Relaxed structures from a DFT study of the reaction Si-O + HCl → Si-Cl + H-O of one molecule with one Si-O bond in organosilicate glass (SiCOH) with one methyl group to three Si (modelled as Si30C10O55H30)

They can include metastable forms, forms that only their symmetry keeps from distorting, and reference structures, such as a clean host or a free molecule. Many lattices were held, and may come from another functional. Learned potentials proposed many of the starting structures, and made any amorphous part.

A cell of the film after the reaction (10 C, 1 Cl, 31 H, 55 O and 30 Si atoms), relaxed in r2SCAN+rVV10:
127
Lattice="12.0529 -0.1665 0.149 -0.1665 11.8521 0.194 0.1479 0.1981 12.4905" pbc="T T T"
O 4.125 1.2 0.503
Si 2.512 1.338 0.699
C 2.051 3.12 0.711
Si 8.626 5.587 0.783
O 3.498 9.274 0.844
O 7.625 6.845 0.861
H 1.018 3.276 1.036
O 7.66 4.303 1.016
O 6.652 1.934 1.07
H 8.748 9.46 1.121
O 5.122 7.307 1.238
H 2.701 3.652 1.415
Si 10.161 1.041 1.533
Si 5.342 1.123 1.547
O 9.245 2.346 1.704
Si 7.732 2.91 1.779
H 10.745 6.365 1.761
H 10.453 4.651 2.049
C 9.976 5.634 2.019
Si 4.121 8.315 2.013
O 5.626 11.441 1.985
O 2.033 0.631 2.099
H 2.232 6.75 2.29
O 9.15 11.643 2.338
O 11.551 1.194 2.367
C 2.832 7.393 2.942
H 10.302 8.23 2.925
Si 0.684 0.531 2.988
O 4.807 1.74 2.958
H 9.587 5.866 3.013
O 4.975 9.17 3.108
O 7.383 3.123 3.346
O 0.038 10.842 3.33
H 2.163 8.101 3.442
Si 5.708 10.571 3.35
H 3.292 6.765 3.711
H 11.754 7.605 3.723
O 7.275 10.362 3.72
Si 8.56 11.342 3.83
C 10.832 8.172 3.88
O 8.324 0.882 4.355
O 0.968 1.107 4.473
Si 4.847 1.156 4.476
Si 11.128 9.856 4.512
O 4.974 11.407 4.544
H 10.198 7.614 4.578
Si 7.538 2.257 4.701
O 9.708 10.639 4.704
O 3.481 1.479 5.222
O 6.065 1.883 5.27
H 5.406 7.789 5.626
Si 1.949 1.393 5.749
O 8.34 3.15 5.763
H 1.536 3.798 5.822
H 6.055 6.16 5.889
O 11.822 9.844 5.977
C 5.484 6.972 6.351
C 1.443 2.97 6.532
H 4.472 6.606 6.555
H 0.048 6.875 6.598
O 1.923 0.183 6.834
H 0.399 2.919 6.859
Si 9.058 3.234 7.201
O 10.088 4.474 7.217
H 2.066 3.188 7.406
O 9.886 1.867 7.454
H 0.937 5.66 7.535
Si 11.391 9.965 7.525
C 0.164 6.433 7.593
O 7.751 8.187 7.595
O 10.689 11.384 7.837
Si 6.281 7.541 7.902
O 10.323 8.829 7.883
O 0.709 9.989 8.236
O 3.382 10.22 8.16
Si 1.979 11.014 8.25
Si 9.724 0.48 8.254
Si 10.648 5.525 8.338
H 0.511 7.219 8.271
O 7.941 3.391 8.35
O 8.03 11.774 8.402
Si 9.048 8.115 8.561
O 5.394 8.672 8.642
H 4.071 4.448 8.745
O 9.468 6.571 8.69
O 6.484 6.32 8.967
Si 4.61 9.948 9.198
O 5.565 11.26 9.238
H 3.467 6.02 9.295
C 4.01 5.123 9.607
O 2.016 11.769 9.687
Si 7.002 11.847 9.69
O 10.886 4.759 9.751
O 9.952 0.704 9.851
Si 7.613 3.044 9.902
O 7.055 1.531 9.991
Cl 0.331 2.402 10.041
O 8.706 8.774 9.985
Si 5.739 5.475 10.141
O 6.471 4.052 10.386
H 3.426 4.617 10.381
H 2.144 7.15 10.732
O 4.066 9.604 10.681
O 8.965 3.256 10.787
Si 11.108 0.8 10.945
O 7.592 10.982 10.913
Si 10.072 4.419 11.099
O 11.8 11.294 11.13
Si 1.363 11.442 11.131
Si 8.075 9.486 11.309
O 5.848 6.263 11.554
O 9.319 5.707 11.731
C 2.555 7.344 11.727
O 1.697 9.974 11.668
O 6.697 8.733 11.761
H 3.362 6.634 11.917
Si 3.057 9.11 11.854
O 1.978 0.726 11.975
H 11.922 3.526 11.953
H 2.333 3.778 12.218
O 11.124 3.976 12.256
O 10.599 1.046 12.442
H 1.748 7.157 12.445
H 10.101 10.262 12.463
Si 6.391 7.377 12.583
H 9.865 8.53 12.64
C 9.346 9.493 12.631

A cell of the film after the gas was taken out (10 C, 30 H, 55 O and 30 Si atoms), relaxed in r2SCAN+rVV10:
125
Lattice="12.0529 -0.1665 0.149 -0.1665 11.8521 0.194 0.1479 0.1981 12.4905" pbc="T T T"
O 10.415 0.071 0.266
H 2.904 3.979 0.542
O 3.803 9.135 0.534
C 8.342 9.472 0.544
H 9.417 9.649 0.584
O 4.213 1.184 0.703
Si 2.631 1.563 0.748
Si 8.74 5.383 0.778
H 7.85 10.324 1.018
O 5.665 7.352 1.137
H 8.114 8.586 1.14
O 6.632 2.13 1.191
C 2.351 3.317 1.219
H 1.288 3.575 1.158
H 10.263 7.266 1.182
O 9.292 2.131 1.424
Si 10.106 0.764 1.691
Si 5.439 1.183 1.729
H 2.79 6.359 1.673
Si 4.405 8.206 1.728
O 1.867 0.544 1.789
O 7.955 4.343 1.758
C 9.733 6.535 1.799
Si 7.907 2.758 1.974
O 5.846 11.531 2.149
H 2.697 3.51 2.24
H 10.478 5.941 2.34
C 3.137 7.075 2.424
O 11.461 1.1 2.515
H 9.133 7.074 2.538
O 9.005 11.602 2.711
H 2.272 7.641 2.783
Si 0.72 0.48 2.932
O 4.971 9.151 2.93
O 4.901 1.732 3.169
H 11.734 7.737 3.167
H 3.549 6.509 3.265
Si 5.705 10.494 3.398
O 7.777 2.401 3.532
O 0.103 10.81 3.46
O 7.194 10.155 3.952
Si 8.587 10.962 4.131
C 11.738 7.92 4.243
O 1.252 1.179 4.284
H 0.678 7.838 4.482
Si 4.932 1.021 4.635
Si 11.349 9.666 4.641
O 9.739 9.943 4.587
O 4.855 11.262 4.563
H 11.013 7.242 4.705
O 8.571 0.335 4.993
Si 7.78 1.757 5.002
O 3.632 1.46 5.444
O 6.243 1.514 5.452
H 6.278 7.75 5.466
Si 2.025 1.48 5.682
H 1.703 3.921 5.667
O 8.515 2.813 5.952
H 6.911 6.17 5.961
H 5.169 6.483 6.02
C 6.155 6.931 6.182
O 11.803 9.994 6.16
C 1.47 3.095 6.346
H 0.387 3.08 6.509
O 1.738 0.312 6.764
H 11.969 6.655 7.049
H 1.951 3.29 7.309
Si 8.926 3.219 7.45
O 9.723 4.623 7.418
H 0.741 5.44 7.647
Si 11.319 10.1 7.691
C 0.047 6.264 7.832
Si 6.33 7.531 7.908
O 3.202 10.279 7.936
O 10.495 11.466 7.923
O 10.378 8.843 8.04
O 9.876 2.054 8.073
O 7.771 8.276 8.089
O 5.173 8.616 8.246
Si 1.922 11.222 8.208
O 8.1 0.073 8.299
O 7.581 3.332 8.338
H 3.648 4.643 8.384
O 0.61 10.284 8.459
Si 9.637 0.524 8.554
Si 10.492 5.467 8.599
H 0.503 6.942 8.561
Si 9.163 8.209 8.901
Si 4.464 9.902 8.889
O 5.439 11.197 8.913
O 6.22 6.282 8.953
H 3.12 6.166 9.118
O 9.538 6.66 9.153
O 2.419 0.267 9.332
C 3.597 5.202 9.325
Si 6.741 11.836 9.61
O 10.685 4.442 9.835
Si 7.166 2.997 9.872
O 6.621 1.478 9.973
H 2.958 4.64 10.014
Si 5.293 5.435 9.988
O 9.845 0.434 10.159
O 5.991 3.998 10.295
O 9.036 9.041 10.283
O 3.955 9.547 10.378
O 0.231 0.338 10.676
H 1.291 8.01 10.675
Si 1.826 0.248 10.84
O 8.488 3.188 10.796
O 7.195 10.902 10.837
Si 9.996 3.718 11.095
O 6.672 8.394 11.248
Si 10.917 0.853 11.29
Si 7.862 9.51 11.324
O 10.972 2.465 11.424
O 5.244 6.219 11.424
H 2.498 7.007 11.507
C 1.921 7.935 11.569
O 2.28 1.526 11.71
Si 3.017 9.409 11.694
O 2.095 10.748 11.797
Si 6.371 7.105 12.176
O 9.924 4.766 12.316
O 7.759 6.298 12.352
H 1.255 7.868 12.436
